Relaxed crystal structures

Bi2O3 (Cmc21), relaxed in r2SCAN+rVV10:
{"group": "Cmc2_1", "cell": {"a": 12.763, "b": 4.974, "c": 5.442}, "sites": [["Bi", "8b", 0.3721, 0.2087, 0.177], ["O", "4a", 0, 0.5343, -0.1467], ["O", "8b", 0.3025, 0.8613, 0.0358]]}

LuBi3O6 (R3), relaxed in r2SCAN+rVV10:
{"group": "R3", "cell": {"a": 6.106, "c": 14.207}, "sites": [["Bi", "3a", 0, 0, 0.008], ["Bi", "3a", 0, 0, 0.5073], ["Bi", "3a", 0, 0, 0.7351], ["Lu", "3a", 0, 0, 0.231], ["O", "9b", 0.427, 0.0394, 0.9548], ["O", "9b", 0.9249, 0.5917, 0.4493]]}

LuBiO3 (Ccc2), relaxed in r2SCAN+rVV10:
{"group": "Ccc2", "cell": {"a": 11.184, "b": 10.551, "c": 5.738}, "sites": [["Bi", "8d", 0.8934, 0.8675, 0.2385], ["Lu", "8d", 0.8701, 0.5834, 0.6251], ["O", "8d", 0.0983, 0.7767, 0.0754], ["O", "8d", 0.7543, 0.4815, 0.8597], ["O", "4a", 0, 0, 0.4144], ["O", "4b", 0, 0.5, 0.3836]]}

LuBiO3 (Pnma), relaxed in r2SCAN+rVV10:
{"group": "Pnma", "cell": {"a": 6.1, "b": 8.246, "c": 5.663}, "sites": [["Lu", "4a", 0, 0, 0], ["Bi", "4c", 0.0357, 0.25, 0.4876], ["O", "4c", 0.4537, 0.25, 0.6389], ["O", "8d", 0.1825, 0.563, 0.6688]]}
